Relaxed point defects in K2MgSe2 (Ibam)

Each is one defect in a periodic cell, named by the atoms that it adds and removes. Nearby atoms may have rearranged, and its site needn't be the most stable one. Unless it was free, the lattice is the bulk crystal's, which may come from another functional.

One Se vacancy (K20Mg10Se19, charge -2), relaxed in r2SCAN+rVV10:
49
Lattice="3.5648 -6.5468 9.7637 3.5648 6.5468 9.7637 -10.6945 -6.5468 3.2546" pbc="T T T"
Mg 0.193 0.57 1.611
K -2.334 -1.922 3.136
K -6.403 -4.824 3.216
Mg -0.057 0.03 4.872
K -4.666 -1.903 6.446
Se -9.274 -7.84 6.528
Se -4.912 -5.164 6.475
K -1.128 -4.642 6.516
Se 1.385 1.415 6.547
Se -1.404 -1.418 6.561
K -8.088 -4.518 6.829
Mg -3.56 -6.582 8.126
Mg 0.022 -0.022 8.165
Se -5.722 -1.458 9.638
Se -5.058 -7.939 9.694
K -8.302 -8.481 9.762
Se -2.191 -5.19 9.797
K 1.065 -4.703 9.77
K -5.982 -4.648 9.77
K -2.484 -1.898 9.796
Se 1.43 -1.425 9.789
Se -1.328 1.424 9.791
K 2.416 1.969 9.774
Se 2.355 5.304 9.782
Mg -3.639 -6.648 11.38
Mg 0.027 -0.016 11.422
K -5.983 -8.931 13.004
Se -2.227 -8.06 12.997
Se -5.047 -5.233 12.988
K -1.293 -4.643 13.022
K 2.482 -2.102 12.995
K -4.911 -1.964 13.026
Se -1.461 -1.395 13.027
Se 1.499 1.339 13.025
K 4.732 1.966 13.039
Se 1.813 -5.275 13.187
Mg -3.647 -6.627 14.622
Mg 0.04 -0.03 14.623
Se -2.204 -5.16 16.182
K -2.5 -1.901 16.243
Se -5.05 -7.894 16.301
K 1.121 -4.629 16.275
Se 1.472 -1.403 16.292
Se 5.67 1.416 16.259
K 4.879 -1.823 16.426
Mg -3.584 -6.527 17.914
K -0.939 -4.582 19.157
K 2.589 -1.872 19.554
Mg -3.114 -6.101 21.244

One Se vacancy (K20Mg10Se19, charge -1, atomic moments summing to 0.4 μB), relaxed in r2SCAN+rVV10:
49
Lattice="3.5648 -6.5468 9.7637 3.5648 6.5468 9.7637 -10.6945 -6.5468 3.2546" pbc="T T T"
Mg 0.165 0.387 1.548
K -6.291 -4.777 3.227
K -2.361 -1.908 3.158
Mg -0.029 0.03 4.856
Se -9.259 -7.838 6.48
Se -4.948 -5.155 6.498
K -1.122 -4.639 6.507
K -4.662 -1.909 6.468
Se -1.399 -1.403 6.513
Se 1.391 1.418 6.533
K -8.148 -4.571 6.748
Mg -3.571 -6.576 8.133
Mg 0.005 -0.013 8.15
Se -5.044 -7.952 9.72
Se -5.687 -1.372 9.737
K -8.29 -8.446 9.755
Se -2.199 -5.187 9.802
K 1.053 -4.677 9.769
K -5.965 -4.608 9.793
K -2.45 -1.908 9.78
Se 1.408 -1.421 9.779
Se -1.376 1.403 9.781
K 2.402 1.929 9.779
Se 2.294 5.249 9.766
Mg -3.623 -6.645 11.395
Mg 0.009 -0.012 11.414
K -6.017 -8.825 13.016
Se -2.2 -8.045 13.009
Se -5.06 -5.26 13.011
K -1.227 -4.651 13.018
K -4.85 -2.003 13.02
K 2.477 -1.995 13.018
Se -1.458 -1.387 13.032
Se 1.468 1.356 13.025
K 4.73 1.962 13.038
Se 1.967 -5.208 13.083
Mg -3.621 -6.629 14.634
Mg 0.019 -0.009 14.639
Se -2.179 -5.171 16.199
K 1.141 -4.616 16.241
K -2.473 -1.906 16.245
Se -5.011 -7.926 16.324
Se 1.459 -1.388 16.285
Se 5.715 1.429 16.283
K 4.821 -1.835 16.394
Mg -3.563 -6.528 17.922
K -1.009 -4.604 19.251
K 2.526 -1.906 19.543
Mg -3.265 -6.214 21.273

One Mg vacancy (K20Mg9Se20, charge -2), relaxed in r2SCAN+rVV10:
49
Lattice="3.5648 -6.5468 9.7637 3.5648 6.5468 9.7637 -10.6945 -6.5468 3.2546" pbc="T T T"
K -2.008 -1.726 2.946
K -6.063 -4.526 3.235
Mg -0.003 -0.036 4.953
K -8.703 -4.851 6.186
K -4.65 -1.938 6.397
Se -5.089 -5.147 6.539
K -1.04 -4.603 6.564
Se -1.467 -1.404 6.614
Se 1.454 1.293 6.621
Se -9.253 -8.097 6.779
Mg -3.563 -6.475 8.138
Mg -0.013 -0.061 8.211
Se 2.128 4.995 9.497
Se -2.039 -5.147 9.739
K -6.085 -4.6 9.711
Se -5.655 -1.399 9.664
Se -4.952 -7.884 9.77
Se -1.42 1.394 9.805
K 2.425 1.859 9.768
K -8.247 -8.57 9.863
K -2.473 -1.936 9.879
Se 1.37 -1.462 9.884
K 1.579 -4.851 10.092
Mg -3.497 -6.483 11.366
Mg -0.041 0.014 11.461
Se -5.698 -11.551 12.731
K -6.007 -8.395 12.96
Se -2.007 -7.842 12.962
Se -4.951 -5.103 12.988
K -1.065 -4.527 13.046
K 4.708 1.857 13.019
K 2.448 -1.852 13.081
Se -1.547 -1.295 13.08
Se 1.387 1.447 13.053
Se 2.135 -5.009 13.312
K -5.116 -1.724 13.329
Mg -3.519 -6.534 14.578
Mg -0.062 0.066 14.677
Se -4.924 -8.013 16.158
Se -2.145 -5.15 16.236
K 4.688 -2.023 16.178
Se 5.68 1.292 16.166
K -2.491 -1.894 16.322
Se 1.394 -1.335 16.271
K 1.132 -4.62 16.366
Mg -3.546 -6.607 17.832
K -1.129 -4.62 19.442
K 2.496 -1.897 19.483
Mg -3.557 -6.581 21.089

One interstitial Se atom (K20Mg10Se21, charge -2), relaxed in r2SCAN+rVV10:
51
Lattice="3.5648 -6.5468 9.7637 3.5648 6.5468 9.7637 -10.6945 -6.5468 3.2546" pbc="T T T"
K -6.363 -4.845 3.212
Se 1.143 -1.426 3.162
K -2.685 -2.069 3.553
Mg 0.101 -0.054 4.998
Se -5.273 -5.374 6.385
K -1.162 -4.683 6.355
K -8.483 -4.645 6.384
Se -1.368 -1.422 6.633
Se 1.718 1.176 6.625
K -4.755 -2.181 6.67
Mg -3.655 -6.604 8.013
Mg 0.113 -0.029 8.198
Se -2.549 -4.776 9.287
K 0.741 -4.262 9.305
Se 2.421 4.735 9.506
Se -5.706 -1.305 9.742
Se -1.434 1.356 9.741
K -8.005 -8.502 9.836
Se -4.692 -7.98 9.849
K -2.539 -1.749 9.811
K 2.813 1.695 9.797
K -5.769 -4.65 9.883
Se 1.574 -1.299 9.862
Mg -2.744 -6.459 11.379
Mg 2.771 -6.458 11.402
Se -0.006 -6.365 11.379
Mg 0.004 0.058 11.385
Se -1.563 -1.3 12.91
K -5.727 -8.35 12.964
Se -4.52 -5.048 12.965
K 2.537 -1.757 12.964
Se 1.438 1.357 13.032
K 4.725 1.934 12.952
Se -6.167 -11.591 13.064
K -4.949 -1.807 13.066
Se -2.402 -8.356 13.292
Se 2.541 -4.784 13.485
K -0.751 -4.272 13.471
Mg -0.106 -0.032 14.577
Mg -3.42 -6.553 14.678
K 4.767 -2.173 16.112
Se 1.379 -1.423 16.141
K -2.682 -1.948 16.208
Se 5.619 1.397 16.184
Se -4.992 -7.847 16.293
Se -2.063 -5.14 16.367
K 1.158 -4.682 16.42
Mg -3.566 -6.506 17.901
K 2.702 -2.08 19.207
K -1.157 -4.622 19.59
Mg -3.707 -6.556 21.123

One interstitial Se atom (K20Mg10Se21, charge -1, atomic moments summing to 0.6 μB), relaxed in r2SCAN+rVV10:
51
Lattice="3.5648 -6.5468 9.7637 3.5648 6.5468 9.7637 -10.6945 -6.5468 3.2546" pbc="T T T"
Mg 0.077 -0.09 1.669
K -2.75 -1.679 3.085
Mg 0.07 -0.05 4.894
Se -5.346 -5.467 6.361
K -8.369 -4.501 6.5
Se -1.35 -1.402 6.507
Se 1.407 1.443 6.544
Se -9.149 -7.951 6.551
K -0.997 -4.647 6.588
K -4.581 -2.283 6.684
Mg -3.707 -6.584 8.033
Mg 0.065 -0.034 8.142
Se -3.005 -4.464 9.079
K -8.101 -8.39 9.76
Se -4.819 -8.005 9.834
K 1.503 -4.43 9.814
Se -5.762 -1.453 9.798
Se 1.632 -1.247 9.773
Se -1.427 1.302 9.762
K 2.646 1.877 9.796
Se 2.306 5.026 9.793
K -6.055 -4.73 9.86
K -2.496 -1.666 9.867
Se -1.025 -5.966 10.562
Mg 0.101 0.043 11.387
Mg -3.275 -6.64 11.451
Se -1.29 -1.458 12.937
Se -5.688 -11.736 13.044
Se -4.774 -5.166 13.045
Se 2.292 -5.141 13.048
K -4.628 -1.952 13.002
K 2.379 -1.898 13.048
K -2.47 1.732 12.984
K -5.803 -8.477 13.05
Se 1.347 1.529 13.058
K 4.625 1.964 13.079
Se -2.383 -8.271 13.334
K -1.027 -4.602 13.324
Mg -0.035 0.018 14.625
Mg -3.547 -6.6 14.784
K -2.413 -2.092 16.225
Se 1.425 -1.376 16.228
K 1.229 -4.68 16.284
K 4.747 -1.866 16.31
Se 5.813 1.468 16.34
Se -5.15 -7.797 16.404
Se -2.006 -5.289 16.378
Mg -3.546 -6.551 17.964
K 2.58 -2.226 19.207
K -1.131 -4.668 19.581
Mg -3.533 -6.585 21.196

One interstitial K atom (K21Mg10Se20, charge +1), relaxed in r2SCAN+rVV10:
51
Lattice="3.5648 -6.5468 9.7637 3.5648 6.5468 9.7637 -10.6945 -6.5468 3.2546" pbc="T T T"
Mg 0.007 0.004 1.633
K -6.082 -4.637 3.246
K -2.194 -2.195 3.491
Mg 0.021 0.011 4.908
Se -9.296 -7.94 6.51
Se -4.976 -5.125 6.495
K -1.089 -4.709 6.512
K -8.239 -4.636 6.51
K -4.661 -1.91 6.538
Se -1.351 -1.442 6.538
Se 1.414 1.422 6.513
Mg -3.58 -6.532 8.099
Mg 0.026 0.008 8.146
K 1.395 -4.342 9.533
K -8.222 -8.426 9.725
Se -2.143 -5.132 9.722
Se 2.164 5.107 9.748
Se -4.947 -7.942 9.756
K -6.016 -4.633 9.755
K -2.477 -1.916 9.759
Se -5.72 -1.416 9.766
Se 1.537 -1.265 9.77
Se -1.516 1.271 9.757
K 2.527 1.905 9.763
K 0.005 -6.554 11.374
Mg -3.561 -6.537 11.379
Mg 0.004 0.008 11.386
Se -5.791 -11.666 13.004
K -5.933 -8.424 13.024
Se -2.145 -7.978 13.022
Se -4.9 -5.12 13.024
Se 2.142 -5.139 13.047
K -4.75 -1.881 13.004
K 2.487 -1.92 13.015
Se -1.524 -1.266 13.004
Se 1.521 1.274 13.015
K -1.369 -4.349 13.24
Mg -0.016 0.01 14.628
Mg -3.544 -6.567 14.662
K 4.67 -1.908 16.233
Se 1.362 -1.439 16.236
Se 5.725 1.39 16.239
Se -4.961 -7.964 16.258
Se -2.155 -5.153 16.298
K 1.1 -4.708 16.261
K -5.923 -4.647 16.263
K -2.46 -1.878 16.299
Mg -3.561 -6.585 17.896
K 2.188 -2.201 19.284
K -1.202 -4.65 19.528
Mg -3.577 -6.57 21.127

Se in place of one K atom (K19Mg10Se21, charge +1), loosely relaxed in r2SCAN+rVV10:
50
Lattice="3.5648 -6.5468 9.7637 3.5648 6.5468 9.7637 -10.6945 -6.5468 3.2546" pbc="T T T"
Mg -0.052 0.135 1.66
K -6.074 -4.599 3.318
K -2.375 -1.945 3.265
Mg 0.041 0.008 4.87
Se -9.287 -7.916 6.424
Se -4.87 -5.123 6.411
K -8.152 -4.736 6.48
K -1.098 -4.577 6.457
Se -1.391 -1.356 6.539
Se 1.574 1.355 6.465
K -4.661 -1.887 6.553
Mg 0.051 0.096 8.003
Mg -3.48 -6.515 8.056
Se -4.866 -8.064 9.472
K -5.896 -4.558 9.614
Se 1.499 -1.387 9.749
K -8.031 -8.454 9.814
K 0.968 -4.675 9.788
K -2.434 -1.853 9.758
Se -1.255 1.374 9.763
K 2.246 2.093 9.756
Se 2.161 5.269 9.764
Se -2.384 -5.098 9.933
Se -5.593 -1.223 9.904
Mg -3.694 -6.88 11.33
Mg 0.049 0.058 11.501
Se -6.784 -8.228 13.031
Se -2.067 -7.958 12.965
Se -5.592 -6.018 13.026
K -1.135 -4.701 13.011
K 2.759 -1.948 12.979
K -4.737 -1.813 13.041
Se -1.401 -1.388 12.99
Se 1.585 1.349 12.995
Se -5.875 -11.385 13.073
Se 2.082 -5.147 13.101
Mg 0.119 -0.036 14.614
Mg -3.657 -6.928 14.671
Se -2.359 -5.139 16.065
K 0.991 -4.552 16.24
K -2.434 -1.885 16.209
Se 1.597 -1.327 16.245
K -5.88 -4.659 16.32
K 4.8 -1.93 16.321
Se 5.687 1.444 16.255
Se -4.739 -8.169 16.545
Mg -3.493 -6.488 17.958
K 2.463 -1.885 19.473
K -1.019 -4.599 19.657
Mg -3.585 -6.368 21.18

Se in place of one K atom (K19Mg10Se21, charge +3), relaxed in r2SCAN+rVV10:
50
Lattice="3.5648 -6.5468 9.7637 3.5648 6.5468 9.7637 -10.6945 -6.5468 3.2546" pbc="T T T"
Mg -0.058 0.21 1.592
K -2.27 -1.995 3.265
K -6.198 -4.58 3.406
Mg 0.065 0.051 4.806
K 2.256 -2.088 6.19
Se -9.272 -7.838 6.3
Se 1.575 1.408 6.399
Se -5.025 -5.209 6.534
K -1.183 -4.671 6.532
K -8.211 -4.646 6.511
Se -1.203 -1.447 6.546
K -4.591 -1.933 6.556
Mg 0.212 0.073 7.978
Mg -3.57 -6.401 8.149
Se 2.088 -1.413 9.535
K 1.017 -4.606 9.714
K -2.415 -1.824 9.745
Se -1.096 1.35 9.728
Se 2.277 5.292 9.697
K -5.985 -4.412 9.756
Se -5.551 -1.162 9.845
K 2.32 2.08 9.796
Se -2.358 -5.125 9.913
Se -5.38 -8.106 10.301
Mg -3.52 -6.659 11.53
Mg -0.057 0.169 11.638
Se -6.235 -8.268 12.61
Se -5.976 -11.102 12.897
K 2.652 -1.984 12.912
Se -1.991 -7.96 13.028
K -4.847 -2.097 12.964
Se -1.457 -1.409 12.97
K 4.754 1.871 13.024
Se -5.328 -5.647 13.067
Se 2.079 -5.143 13.054
K -1.083 -4.656 13.099
Se 1.551 1.23 13.18
Mg -3.568 -6.812 14.701
Mg -0.008 -0.151 14.733
Se -2.253 -5.153 16.183
K 1.075 -4.788 16.205
K -2.505 -1.951 16.165
Se 5.54 1.326 16.185
K 4.572 -1.914 16.272
Se -4.886 -8.084 16.397
Se 1.155 -1.592 16.562
Mg -3.552 -6.542 17.917
K -0.888 -4.624 19.362
K 2.635 -1.856 19.594
Mg -3.589 -6.335 21.058

Se in place of one K atom (K19Mg10Se21, charge -1), loosely relaxed in r2SCAN+rVV10:
50
Lattice="3.5648 -6.5468 9.7637 3.5648 6.5468 9.7637 -10.6945 -6.5468 3.2546" pbc="T T T"
Mg -0.021 0.001 1.62
K -6.054 -4.61 3.287
K -2.387 -1.927 3.254
Mg -0.003 -0.106 4.887
K -1.021 -4.611 6.428
Se -9.385 -8.081 6.469
Se -5.041 -5.257 6.484
K -8.303 -4.715 6.481
Se -1.536 -1.405 6.499
Se 1.363 1.331 6.498
K -4.735 -2.037 6.555
Mg -3.476 -6.526 8.048
Mg -0.087 -0.054 8.096
Se -4.755 -8.062 9.585
Se 2.025 5.285 9.73
Se -2.149 -5.17 9.774
K 1.119 -4.646 9.759
K -2.487 -1.965 9.767
Se -5.717 -1.452 9.837
Se 1.238 -1.466 9.772
Se -1.469 1.361 9.754
K 1.9 2.176 9.757
K -6.063 -4.798 9.909
K -7.838 -8.427 10.275
Mg -3.546 -6.745 11.37
Mg -0.1 -0.046 11.429
K 2.819 -1.889 12.557
K 4.618 1.701 12.833
Se -5.723 -11.715 13.038
Se -1.989 -7.98 12.976
Se -6.825 -6.749 13.018
Se -4.771 -5.157 13.011
Se 2.19 -5.143 13.043
K -1.084 -4.692 12.995
K -4.742 -1.888 13.035
Se -1.511 -1.446 13.035
Se 1.323 1.383 12.999
Mg -3.505 -6.752 14.622
Mg 0 -0.087 14.618
Se -2.06 -5.229 16.21
K 1.164 -4.556 16.217
K 4.782 -1.926 16.195
Se 1.583 -1.321 16.184
Se 5.798 1.457 16.219
K -2.534 -1.994 16.325
Se -4.749 -8.062 16.387
Mg -3.456 -6.526 17.914
K 2.372 -1.934 19.445
K -1.119 -4.678 19.601
Mg -3.567 -6.509 21.156

Se in place of one K atom (K19Mg10Se21, charge -3), loosely relaxed in r2SCAN+rVV10:
50
Lattice="3.5648 -6.5468 9.7637 3.5648 6.5468 9.7637 -10.6945 -6.5468 3.2546" pbc="T T T"
Mg -0.074 -0.158 1.733
K -6.212 -4.517 3.277
K -2.462 -2.047 3.276
Mg -0.037 0.004 4.963
Se -4.813 -4.986 6.308
K -4.857 -1.719 6.44
K -8.237 -4.711 6.508
K -1.004 -4.424 6.478
Se -1.669 -1.208 6.494
Se 1.488 1.314 6.578
Se -9.329 -8.012 6.672
Mg -3.378 -6.398 7.936
Mg -0.206 0.127 8.135
Se -4.892 -7.857 9.273
Se -2.072 -5.108 9.648
K -5.716 -4.53 9.708
Se 0.867 -1.502 9.714
K 2.917 1.205 9.7
K 1.187 -4.67 9.844
K -2.434 -1.93 9.789
Se -1.604 1.552 9.775
Se 2.124 4.962 9.829
Se -5.598 -1.311 9.886
K -7.933 -8.412 10.304
Mg -0.127 0.128 11.352
Mg -4.146 -7.056 11.556
K 2.863 -1.985 12.322
Se 1.638 1.303 12.831
Se -5.985 -8.263 12.896
Se -2.052 -7.922 12.955
Se -4.605 -4.871 12.977
K -1.372 -4.706 12.975
Se -1.484 -1.251 13.039
Se 2.108 -5.183 13.06
K -4.65 -1.828 13.082
Se -5.75 -11.931 13.203
Mg -4.174 -7.133 14.344
Mg 0.166 0.03 14.502
K -2.476 -1.844 16.145
Se 1.621 -1.278 16.114
Se -2.242 -5.054 16.338
K -5.711 -4.654 16.254
K 0.912 -4.462 16.261
K 4.74 -1.994 16.359
Se 5.766 1.407 16.431
Se -4.788 -8.064 16.639
Mg -3.444 -6.452 18.037
K 2.375 -1.774 19.523
K -1.335 -4.386 19.854
Mg -3.58 -6.653 21.292

Se in place of one K atom (K19Mg10Se21, charge +2, atomic moments summing to 0.6 μB), loosely relaxed in r2SCAN+rVV10:
50
Lattice="3.5648 -6.5468 9.7637 3.5648 6.5468 9.7637 -10.6945 -6.5468 3.2546" pbc="T T T"
Mg -0.045 0.168 1.646
K -6.12 -4.612 3.305
K -2.353 -1.967 3.262
Mg 0.082 0.007 4.849
Se -9.237 -7.865 6.369
Se -4.896 -5.112 6.429
K -8.141 -4.687 6.491
K -1.155 -4.59 6.487
K -4.634 -1.874 6.534
Se -1.318 -1.383 6.533
Se 1.595 1.359 6.453
Mg 0.103 0.086 7.998
Mg -3.529 -6.467 8.099
Se -4.886 -8.066 9.543
K -8.093 -8.498 9.716
K -5.91 -4.542 9.665
K -2.448 -1.845 9.746
Se 1.636 -1.42 9.743
K 0.948 -4.671 9.788
Se -1.201 1.353 9.755
K 2.262 2.086 9.771
Se 2.205 5.278 9.762
Se -2.376 -5.097 9.937
Se -5.622 -1.201 9.898
Mg -3.661 -6.838 11.382
Mg 0.063 0.043 11.51
Se -6.009 -11.177 13.032
Se -6.666 -8.277 12.975
Se -2.055 -7.969 12.997
Se -5.515 -5.909 13.031
K -1.122 -4.707 13.034
K -4.805 -2.083 13.012
K 2.696 -1.975 13.005
Se -1.409 -1.404 12.973
Se 1.59 1.301 13.038
Se 2.088 -5.161 13.108
Mg 0.064 -0.04 14.627
Mg -3.635 -6.868 14.67
Se -2.318 -5.14 16.115
K 1.037 -4.622 16.233
K -2.425 -1.887 16.197
Se 5.609 1.417 16.241
K -5.906 -4.63 16.308
K 4.766 -1.94 16.336
Se 1.497 -1.364 16.314
Se -4.811 -8.114 16.507
Mg -3.525 -6.465 17.955
K -0.971 -4.629 19.545
K 2.495 -1.878 19.526
Mg -3.615 -6.337 21.16

Se in place of one Mg atom (K20Mg9Se21, charge +2), loosely relaxed in r2SCAN+rVV10:
50
Lattice="3.5648 -6.5468 9.7637 3.5648 6.5468 9.7637 -10.6945 -6.5468 3.2546" pbc="T T T"
Se 0.009 0.002 1.627
K -5.911 -4.608 3.262
K -2.512 -1.962 3.342
Mg 0.02 0.007 4.986
Se -9.283 -7.914 6.494
Se -4.977 -5.161 6.506
K -1.173 -4.634 6.5
K -4.701 -1.922 6.524
Se -1.416 -1.381 6.492
Se 1.452 1.397 6.505
K -8.158 -4.572 6.588
Mg -3.563 -6.551 8.136
Mg 0.012 -0.001 8.152
K 1.037 -4.576 9.681
K -2.42 -1.925 9.744
Se -4.97 -7.96 9.775
Se -2.147 -5.162 9.766
K -5.954 -4.632 9.772
Se -5.701 -1.378 9.773
Se 1.444 -1.391 9.765
Se -1.407 1.391 9.759
K 2.46 1.85 9.774
Se 2.173 5.177 9.776
K -8.183 -8.473 9.881
Mg -3.568 -6.546 11.396
Mg -0.001 -0.003 11.385
K -4.609 -1.965 12.922
Se -5.746 -11.708 13.021
K -5.987 -8.386 13.041
Se -2.144 -7.933 13.025
Se 2.185 -5.168 13.006
Se -4.99 -5.149 13.029
K -1.212 -4.611 13.008
K 2.427 -1.842 12.995
Se -1.411 -1.389 13.01
Se 1.426 1.399 13.003
K 4.673 1.851 13.006
Mg -3.559 -6.547 14.646
Mg 0.009 0.002 14.641
K 4.623 -1.918 16.151
Se -5.002 -7.935 16.267
Se -2.155 -5.153 16.273
K -2.331 -1.934 16.257
Se 1.412 -1.411 16.261
Se 5.676 1.39 16.27
K 1.086 -4.624 16.38
Mg -3.569 -6.547 17.881
K -1.078 -4.626 19.415
K 2.341 -1.936 19.541
Mg -3.577 -6.539 21.042

Se in place of one Mg atom (K20Mg9Se21, charge -2), relaxed in r2SCAN+rVV10:
50
Lattice="3.5648 -6.5468 9.7637 3.5648 6.5468 9.7637 -10.6945 -6.5468 3.2546" pbc="T T T"
Se -1.283 -0.893 0.956
K -6.077 -4.538 3.254
K -2.414 -1.928 3.619
Mg 0.053 -0.053 4.945
K -8.708 -4.848 6.146
K -4.679 -1.876 6.487
Se -5.013 -5.073 6.554
K -1.089 -4.604 6.585
Se 1.447 1.352 6.603
Se -1.422 -1.38 6.688
Se -9.072 -8.069 6.898
Mg -3.559 -6.445 8.191
Mg 0.017 0.057 8.231
Se 2.488 4.353 8.707
Se -5.455 -1.216 9.563
Se -5.007 -7.778 9.809
Se -1.968 -5.153 9.752
K -6.103 -4.422 9.819
K -8.222 -8.556 9.939
K 1.519 -4.544 9.943
K -2.384 -1.926 9.9
Se 1.383 -1.378 9.901
Se -1.356 1.5 9.851
K 2.602 1.616 9.986
Mg -3.459 -6.472 11.368
Mg -0.047 0.069 11.496
Se -5.674 -11.481 12.662
K -5.927 -8.358 12.971
Se -2.066 -7.876 13.001
Se -4.846 -5.027 12.993
K -1.063 -4.538 13.032
K 2.361 -1.913 13.037
Se -1.52 -1.282 13.095
Se 1.473 1.371 13.117
K 4.767 1.951 13.061
Se 2.134 -5.09 13.268
K -5.116 -1.675 13.425
Mg -3.505 -6.486 14.597
Mg -0.05 0.061 14.716
K 4.463 -2.003 15.825
Se -4.939 -7.949 16.156
Se -2.151 -5.084 16.237
Se 5.613 1.252 16.222
Se 1.326 -1.382 16.327
K 1.147 -4.646 16.358
K -2.393 -1.855 16.362
Mg -3.536 -6.542 17.847
K -1.031 -4.496 19.408
K 2.859 -1.794 19.513
Mg -3.469 -6.562 21.033

Se in place of one Mg atom (K20Mg9Se21, charge +1, atomic moments summing to 0.6 μB), loosely relaxed in r2SCAN+rVV10:
50
Lattice="3.5648 -6.5468 9.7637 3.5648 6.5468 9.7637 -10.6945 -6.5468 3.2546" pbc="T T T"
Se -0.003 0.006 1.639
K -5.879 -4.631 3.252
K -2.511 -1.956 3.28
Mg 0.021 0 4.987
Se -4.956 -5.14 6.494
K -1.118 -4.665 6.519
K -8.175 -4.562 6.524
K -4.661 -1.904 6.499
Se -1.363 -1.438 6.545
Se 1.394 1.456 6.54
Se -9.069 -7.751 6.606
Mg -3.562 -6.528 8.134
Mg 0.032 -0.01 8.173
K 1.053 -4.558 9.736
Se -5.757 -1.435 9.725
Se -4.955 -7.967 9.755
Se -2.17 -5.139 9.775
K -6.008 -4.662 9.751
K -2.461 -1.904 9.769
Se 1.513 -1.359 9.778
Se -1.405 1.369 9.785
K 2.421 1.981 9.764
K -8.182 -8.424 9.861
Mg -3.589 -6.54 11.391
Mg 0.047 -0.009 11.393
Se -5.532 -11.87 12.9
K -5.944 -8.515 13.014
Se -2.191 -7.953 13.023
Se -5.025 -5.156 13.014
K -1.247 -4.634 13.017
K -4.614 -1.953 12.988
K 2.389 -1.967 13.017
Se -1.361 -1.41 13.01
Se 1.463 1.393 13.018
K 4.711 1.978 13.015
Se 1.972 -5.33 13.134
Mg -3.606 -6.556 14.638
Mg 0.031 0.008 14.642
Se -2.154 -5.178 16.247
K 4.627 -1.872 16.172
Se 5.734 1.451 16.236
Se -5.066 -7.908 16.254
K -2.286 -1.945 16.263
Se 1.399 -1.419 16.277
K 1.113 -4.656 16.377
Mg -3.589 -6.556 17.862
K -1.104 -4.656 19.422
Se 5.516 -1.198 19.427
K 2.297 -1.944 19.53
Mg -3.577 -6.539 21.048

Se in place of one Mg atom (K20Mg9Se21, charge -1, atomic moments summing to 0.6 μB), loosely relaxed in r2SCAN+rVV10:
50
Lattice="3.5648 -6.5468 9.7637 3.5648 6.5468 9.7637 -10.6945 -6.5468 3.2546" pbc="T T T"
Se -0.958 -0.642 1.621
K -6.053 -4.59 3.239
K -2.652 -2.133 3.745
Mg -0.004 -0.075 4.956
K -8.701 -4.799 6.147
Se -4.96 -5.094 6.498
K -4.766 -1.889 6.522
K -1.069 -4.638 6.567
Se 1.419 1.35 6.566
Se -1.452 -1.404 6.66
Se -9.163 -8.033 6.761
Mg -3.521 -6.482 8.144
Mg 0.012 0.004 8.208
Se 2.397 4.797 9.185
Se -5.559 -1.299 9.608
Se -5.019 -7.783 9.749
Se -1.954 -5.189 9.744
K -6.098 -4.52 9.691
Se 1.41 -1.425 9.841
Se -1.339 1.464 9.828
K 2.511 1.732 9.818
K -8.224 -8.534 9.876
K 1.528 -4.649 9.866
K -2.411 -1.961 9.863
Mg -3.514 -6.458 11.342
Mg -0.011 0.005 11.449
Se -5.651 -11.46 12.671
K -5.939 -8.341 12.953
Se -2.157 -7.898 12.978
Se -4.903 -5.02 12.968
K -1.103 -4.564 13.017
K 2.454 -1.902 13.03
K 4.733 1.929 13.001
Se -1.492 -1.325 13.062
Se 1.51 1.312 13.05
Se 2.105 -5.078 13.29
K -4.941 -1.661 13.256
Mg -3.549 -6.481 14.588
Mg 0.002 0.011 14.674
K 4.646 -1.964 16.038
Se -4.933 -7.957 16.185
Se -2.145 -5.096 16.217
Se 5.654 1.324 16.18
K -2.41 -1.861 16.309
Se 1.406 -1.404 16.3
K 1.135 -4.643 16.385
Mg -3.538 -6.522 17.827
K -1.007 -4.484 19.396
K 2.73 -1.829 19.603
Mg -3.405 -6.452 20.98

Se in place of one Mg atom (K20Mg9Se21, charge -3, atomic moments summing to 0.6 μB), relaxed in r2SCAN+rVV10:
50
Lattice="3.5648 -6.5468 9.7637 3.5648 6.5468 9.7637 -10.6945 -6.5468 3.2546" pbc="T T T"
K -6.083 -4.389 3.214
K -2.223 -1.761 3.457
Mg 0.09 -0.087 5.012
K -8.639 -4.935 6.152
K -4.67 -1.874 6.527
Se -5.103 -5.067 6.606
K -1.034 -4.633 6.616
Se 1.709 0.982 6.628
Se -1.453 -1.388 6.696
Se -9.215 -8.137 6.806
Se 2.48 4.201 7.865
Mg -3.594 -6.437 8.212
Mg 0.073 0 8.231
Se -5.208 -1.047 9.626
Se -1.983 -5.142 9.769
Se -1.263 1.591 9.786
K -8.153 -8.654 9.898
Se -4.959 -7.799 9.854
K -6 -4.293 9.852
K -2.254 -1.937 9.899
Se 1.334 -1.389 9.996
K 2.446 1.994 9.951
K 1.683 -4.607 10.268
Se 2.375 5.47 10.441
Mg -3.423 -6.48 11.412
Mg -0.069 0.155 11.507
Se -5.696 -11.408 12.725
K -6.048 -8.267 12.98
Se -4.894 -5.087 13.037
K 2.375 -1.685 13.032
Se -1.931 -7.762 13.056
Se -1.603 -1.174 13.089
K -1.057 -4.439 13.157
Se 1.389 1.481 13.165
K -5.103 -1.708 13.301
Se 2.233 -4.843 13.573
Mg -3.508 -6.512 14.649
Mg -0.132 0.125 14.737
K 4.07 -2.762 15.467
Se -4.898 -8.041 16.194
Se -2.286 -5.07 16.325
Se 1.222 -1.38 16.297
Se 5.643 1.311 16.264
K -5.902 -4.68 16.352
K -2.487 -1.832 16.394
K 0.927 -4.749 16.53
Mg -3.586 -6.693 18.026
K 3.003 -1.697 19.187
K -1.081 -4.467 19.483
Mg -3.592 -6.606 21.17
